Relaxed structures: P42/nmc ZrO2(101) on Pmn21 Cu2MgSiS4(010)

4 cells of ZrO2(101) on 2 of Cu2MgSiS4(010), with [1-1-1] along [100]; the film is strained by +3.3% and −1.7% in the plane and −0.5% along its normal. The learned potential PET-MAD placed the film on the substrate, for up to three pairs of terminations. DFT then relaxed up to 6 Å on each side of the interface, with the rest of the substrate held and the rest of the film rigid, and the same atoms of each slab alone.

The interface (24 Cu, 12 Mg, 112 O, 48 S, 12 Si and 56 Zr atoms), relaxed in r2SCAN+rVV10:
264
Lattice="0 7.5068 0 -12.3078 0 0 0 0 51.84" pbc="T T F"
S -11.566 1.722 6.784
S -5.412 1.722 6.784
S -11.565 5.784 6.787
S -5.412 5.784 6.787
Cu -9.486 1.859 7.503
Cu -3.332 1.859 7.503
Cu -9.486 5.642 7.507
Cu -3.332 5.642 7.507
S -8.265 7.505 7.693
S -2.111 7.505 7.693
Si -12.256 0 7.821
Si -6.102 0 7.821
Mg -12.175 3.753 8.017
Mg -6.021 3.753 8.017
S -8.511 3.752 8.169
S -2.358 3.752 8.169
S -11.631 0.004 9.897
S -5.477 0.004 9.897
Mg -9.168 0.002 9.996
Mg -3.014 0.002 9.996
Si -9.186 3.755 10.207
Si -3.032 3.755 10.207
S -11.319 3.755 10.31
S -5.166 3.755 10.31
Cu -12.298 1.832 11.075
Cu -6.144 1.832 11.075
Cu -12.299 5.68 11.073
Cu -6.145 5.68 11.073
S -8.417 2.024 11.202
S -2.263 2.024 11.202
S -8.418 5.487 11.2
S -2.264 5.487 11.2
S -11.506 1.72 13.246
S -5.353 1.72 13.246
S -11.506 5.787 13.246
S -5.353 5.787 13.246
Cu -9.239 1.895 13.348
Cu -3.085 1.895 13.348
Cu -9.239 5.612 13.348
Cu -3.085 5.612 13.348
S -8.243 0 14.163
S -2.09 0 14.163
Si -12.261 0 14.269
Si -6.107 0 14.269
Mg -12.248 3.753 14.413
Mg -6.094 3.753 14.413
S -8.546 3.753 14.508
S -2.392 3.753 14.508
S -11.623 0 16.309
S -5.469 0 16.309
Mg -9.171 0 16.404
Mg -3.017 0 16.404
Si -9.184 3.753 16.548
Si -3.03 3.753 16.548
S -11.32 3.753 16.655
S -5.167 3.753 16.655
Cu -6.162 1.858 17.469
Cu -0.008 1.858 17.469
Cu -6.162 5.648 17.469
Cu -0.008 5.648 17.469
S -8.43 2.034 17.572
S -2.276 2.034 17.572
S -8.43 5.473 17.572
S -2.276 5.473 17.572
S -5.336 1.746 19.622
S -5.321 5.795 19.635
S -11.549 1.719 19.657
Cu -3.069 1.747 19.713
Cu -9.281 1.924 19.717
Cu -9.294 5.644 19.701
Cu -3.043 5.665 19.745
S -11.553 5.799 19.657
S -8.212 0.019 20.393
Si -6.088 0.022 20.612
Si -0.036 0.004 20.688
S -2.412 3.685 20.75
Mg -12.269 3.761 20.843
S -8.554 3.799 20.809
Mg -6.092 3.773 20.813
S -2.157 7.482 20.79
Mg -9.145 0.023 22.586
S -11.538 0.044 22.697
S -5.451 0.018 22.685
Si -2.943 3.704 22.794
Si -9.107 3.762 22.869
S -5.07 3.74 23.06
S -11.226 3.788 23.088
Mg -3.143 7.337 23.386
S -8.265 1.991 23.646
Cu -12.257 1.891 23.688
S -1.933 5.303 23.668
Cu -6.114 5.635 23.651
S -2.207 2.011 23.832
S -8.38 5.562 23.768
Cu -6.007 1.825 23.87
Cu -12.005 5.717 23.898
O -3.397 7.16 25.397
O -12.203 1.91 25.749
O -6.05 5.612 25.705
O -9.328 3.632 25.777
O -9.4 0.277 25.942
O -6.207 2.13 25.921
O -0.084 6.029 25.866
O -3.246 4.002 26.102
Zr -2.201 5.792 26.449
Zr -11.372 0.185 26.535
Zr -8.353 2.002 26.47
Zr -5.241 3.908 26.51
Zr -5.089 0.112 26.604
Zr -1.977 2.215 26.566
Zr -8.188 5.805 26.552
Zr -11.173 3.877 26.659
O -0.929 3.854 27.115
O -7.128 7.46 27.113
O -3.901 1.69 27.154
O -10.156 5.605 27.177
O -1.302 0.359 27.325
O -7.325 4.117 27.387
O -10.399 2.159 27.5
O -4.197 5.992 27.486
O -5.054 3.696 28.531
O -8.091 1.892 28.56
O -1.942 5.683 28.571
O -11.287 7.461 28.556
O -5.262 0.395 28.84
O -2.111 2.328 28.843
O -11.365 4.135 28.853
O -8.3 6.022 28.862
Zr -7.242 0.212 29.406
Zr -0.993 0.25 29.417
Zr -4.13 2.054 29.399
Zr -1.075 4.028 29.426
Zr -10.301 5.848 29.419
Zr -10.191 2.134 29.529
Zr -7.114 3.982 29.458
Zr -4.028 5.888 29.507
O -2.981 0.084 30.02
O -12.178 1.894 30.039
O -9.107 3.801 30.043
O -6.021 5.647 30.026
O -9.347 0.421 30.318
O -6.235 2.32 30.336
O -3.168 4.202 30.326
O -0.111 6.067 30.335
O -7.032 0.08 31.484
O -3.955 1.957 31.484
O -0.878 3.834 31.484
O -10.109 5.711 31.484
O -1.103 0.492 31.799
O -10.334 2.369 31.799
O -7.257 4.245 31.799
O -4.18 6.122 31.799
Zr -9.16 0.323 32.393
Zr -3.094 0.286 32.362
Zr -6.083 2.199 32.393
Zr -0.017 2.163 32.362
Zr -9.248 4.04 32.362
Zr -3.006 4.076 32.393
Zr -6.171 5.916 32.362
Zr -12.237 5.953 32.393
O -11.148 0.112 32.96
O -8.071 1.989 32.96
O -4.994 3.866 32.96
O -1.917 5.742 32.96
O -5.218 0.529 33.27
O -2.141 2.405 33.27
O -11.372 4.282 33.27
O -8.295 6.159 33.27
O -2.96 0.136 34.427
O -12.191 2.013 34.427
O -9.114 3.89 34.427
O -6.037 5.767 34.427
O -9.339 0.548 34.742
O -6.262 2.425 34.742
O -3.185 4.301 34.742
O -0.108 6.178 34.742
Zr -11.33 0.342 35.305
Zr -5.088 0.379 35.336
Zr -8.253 2.219 35.305
Zr -2.011 2.255 35.336
Zr -11.242 4.132 35.336
Zr -5.176 4.096 35.305
Zr -8.165 6.009 35.336
Zr -2.099 5.972 35.305
O -7.076 0.168 35.903
O -3.999 2.045 35.903
O -0.922 3.922 35.903
O -10.152 5.798 35.903
O -1.146 0.585 36.214
O -10.377 2.461 36.214
O -7.3 4.338 36.214
O -4.223 6.215 36.214
O -11.195 0.192 37.37
O -8.118 2.069 37.37
O -5.042 3.946 37.37
O -1.964 5.823 37.37
O -5.267 0.604 37.685
O -2.19 2.481 37.685
O -11.421 4.357 37.685
O -8.344 6.234 37.685
Zr -7.258 0.398 38.248
Zr -4.181 2.275 38.248
Zr -1.104 4.152 38.248
Zr -10.335 6.028 38.248
Zr -1.016 0.434 38.279
Zr -10.247 2.311 38.279
Zr -7.17 4.188 38.279
Zr -4.093 6.065 38.279
O -3.004 0.224 38.846
O -12.234 2.101 38.846
O -9.157 3.978 38.846
O -6.08 5.854 38.846
O -9.382 0.641 39.157
O -6.305 2.517 39.157
O -3.228 4.394 39.157
O -0.151 6.271 39.157
O -7.06 0.293 40.308
O -3.983 2.17 40.308
O -0.906 4.047 40.308
O -10.137 5.923 40.308
O -1.173 0.682 40.606
O -10.404 2.559 40.606
O -7.327 4.436 40.606
O -4.25 6.312 40.606
Zr -9.227 0.479 41.224
Zr -3.162 0.463 41.163
Zr -0.085 2.339 41.163
Zr -6.15 2.356 41.224
Zr -9.316 4.216 41.163
Zr -3.073 4.233 41.224
Zr -12.304 6.11 41.224
Zr -6.239 6.093 41.163
O -11.229 0.291 41.78
O -8.152 2.167 41.78
O -5.075 4.044 41.78
O -1.998 5.921 41.78
O -5.166 0.78 42.115
O -2.089 2.657 42.115
O -11.32 4.534 42.115
O -8.243 6.41 42.115
O -2.835 0.414 43.198
O -12.066 2.291 43.198
O -8.989 4.168 43.198
O -5.912 6.045 43.198
O -9.423 0.774 43.487
O -6.346 2.651 43.487
O -3.269 4.528 43.487
O -0.192 6.404 43.487
Zr -11.45 0.499 44.029
Zr -8.374 2.376 44.029
Zr -5.297 4.252 44.029
Zr -2.22 6.129 44.029
Zr -5.025 0.564 44.172
Zr -1.948 2.441 44.172
Zr -11.179 4.318 44.172
Zr -8.102 6.194 44.172
O -7.078 0.435 44.739
O -4.001 2.311 44.739
O -0.924 4.188 44.739
O -10.155 6.065 44.739
O -0.886 0.951 45.065
O -10.117 2.828 45.065
O -7.04 4.705 45.065
O -3.963 6.581 45.065

The strained slab of P42/nmc ZrO2(101) alone (112 O and 56 Zr atoms), relaxed in r2SCAN+rVV10:
168
Lattice="0 7.5068 0 -12.3078 0 0 0 0 33.6" pbc="T T F"
O -9.487 3.511 7.038
O -0.192 1.689 7.104
O -3.219 7.056 7.052
O -6.422 2.422 7.221
O -6.162 5.692 7.238
O -9.341 0.295 7.449
O -3.199 3.951 7.444
O -0.058 5.909 7.43
Zr -11.432 0.225 7.982
Zr -8.328 2.14 7.954
Zr -5.288 3.908 7.956
Zr -2.1 5.705 8.028
Zr -1.976 2.124 8.12
Zr -11.153 4.018 8.112
Zr -4.946 7.431 8.105
Zr -8.07 6.054 8.185
O -3.989 1.669 8.576
O -7.008 0.183 8.671
O -0.895 3.748 8.654
O -10.035 5.566 8.707
O -1.279 0.294 8.924
O -7.451 4.168 8.893
O -10.535 2.2 8.953
O -4.24 5.819 9.037
O -5.171 3.56 9.968
O -11.252 7.467 10.029
O -8.178 1.964 10.058
O -1.945 5.629 10.113
O -2.161 2.308 10.305
O -5.182 0.318 10.43
O -11.365 4.192 10.369
O -8.227 6.149 10.353
Zr -7.206 0.366 10.928
Zr -4.142 2.048 10.898
Zr -7.125 4.005 10.944
Zr -1.05 3.971 10.933
Zr -10.267 5.883 10.928
Zr -0.946 0.229 10.961
Zr -10.209 2.181 10.977
Zr -4.006 5.905 11.073
O -12.206 1.934 11.522
O -9.12 3.861 11.531
O -2.931 0.07 11.568
O -5.977 5.575 11.569
O -9.352 0.472 11.828
O -6.291 2.288 11.834
O -3.201 4.162 11.832
O -0.075 6.082 11.851
O -7.033 0.09 12.994
O -3.956 1.967 12.994
O -0.879 3.843 12.994
O -10.11 5.72 12.994
O -1.104 0.501 13.31
O -10.335 2.378 13.31
O -7.258 4.255 13.31
O -4.181 6.131 13.31
Zr -9.161 0.332 13.904
Zr -3.095 0.295 13.873
Zr -6.084 2.208 13.904
Zr -0.018 2.172 13.873
Zr -9.249 4.049 13.873
Zr -3.007 4.085 13.904
Zr -6.172 5.926 13.873
Zr -12.238 5.962 13.904
O -11.149 0.122 14.471
O -8.072 1.998 14.471
O -4.995 3.875 14.471
O -1.918 5.752 14.471
O -5.219 0.538 14.781
O -2.142 2.415 14.781
O -11.373 4.291 14.781
O -8.296 6.168 14.781
O -2.961 0.146 15.937
O -12.192 2.022 15.937
O -9.115 3.899 15.937
O -6.038 5.776 15.937
O -9.34 0.557 16.253
O -6.263 2.434 16.253
O -3.186 4.311 16.253
O -0.109 6.187 16.253
Zr -11.331 0.351 16.816
Zr -5.089 0.388 16.847
Zr -8.254 2.228 16.816
Zr -2.012 2.264 16.847
Zr -11.243 4.141 16.847
Zr -5.177 4.105 16.816
Zr -8.166 6.018 16.847
Zr -2.1 5.981 16.816
O -7.077 0.178 17.414
O -4 2.054 17.414
O -0.923 3.931 17.414
O -10.154 5.808 17.414
O -1.147 0.594 17.724
O -10.378 2.471 17.724
O -7.301 4.347 17.724
O -4.224 6.224 17.724
O -11.197 0.202 18.881
O -8.12 2.078 18.881
O -5.043 3.955 18.881
O -1.966 5.832 18.881
O -5.268 0.613 19.196
O -2.191 2.49 19.196
O -11.422 4.367 19.196
O -8.345 6.243 19.196
Zr -7.259 0.407 19.759
Zr -1.017 0.444 19.79
Zr -10.248 2.32 19.79
Zr -4.182 2.284 19.759
Zr -7.171 4.197 19.79
Zr -1.105 4.161 19.759
Zr -10.336 6.037 19.759
Zr -4.094 6.074 19.79
O -3.005 0.234 20.357
O -12.236 2.11 20.357
O -9.159 3.987 20.357
O -6.082 5.864 20.357
O -9.383 0.65 20.667
O -6.306 2.527 20.667
O -3.229 4.403 20.667
O -0.152 6.28 20.667
O -7.061 0.302 21.819
O -3.984 2.179 21.819
O -0.907 4.056 21.819
O -10.138 5.933 21.819
O -1.174 0.692 22.117
O -10.405 2.568 22.117
O -7.328 4.445 22.117
O -4.251 6.322 22.117
Zr -9.228 0.489 22.735
Zr -3.163 0.472 22.674
Zr -0.086 2.349 22.674
Zr -6.151 2.365 22.735
Zr -9.317 4.225 22.674
Zr -3.074 4.242 22.735
Zr -12.305 6.119 22.735
Zr -6.24 6.102 22.674
O -11.231 0.3 23.291
O -8.154 2.177 23.291
O -5.077 4.053 23.291
O -2 5.93 23.291
O -5.167 0.79 23.626
O -2.09 2.666 23.626
O -11.321 4.543 23.626
O -8.244 6.42 23.626
O -2.836 0.424 24.709
O -12.067 2.3 24.709
O -8.99 4.177 24.709
O -5.913 6.054 24.709
O -9.424 0.784 24.998
O -6.347 2.66 24.998
O -3.27 4.537 24.998
O -0.193 6.414 24.998
Zr -11.452 0.508 25.54
Zr -8.375 2.385 25.54
Zr -5.298 4.262 25.54
Zr -2.221 6.138 25.54
Zr -5.026 0.574 25.683
Zr -1.949 2.45 25.683
Zr -11.18 4.327 25.683
Zr -8.103 6.204 25.683
O -7.079 0.444 26.25
O -4.002 2.321 26.25
O -0.925 4.197 26.25
O -10.156 6.074 26.25
O -0.887 0.96 26.576
O -10.118 2.837 26.576
O -7.041 4.714 26.576
O -3.964 6.59 26.576
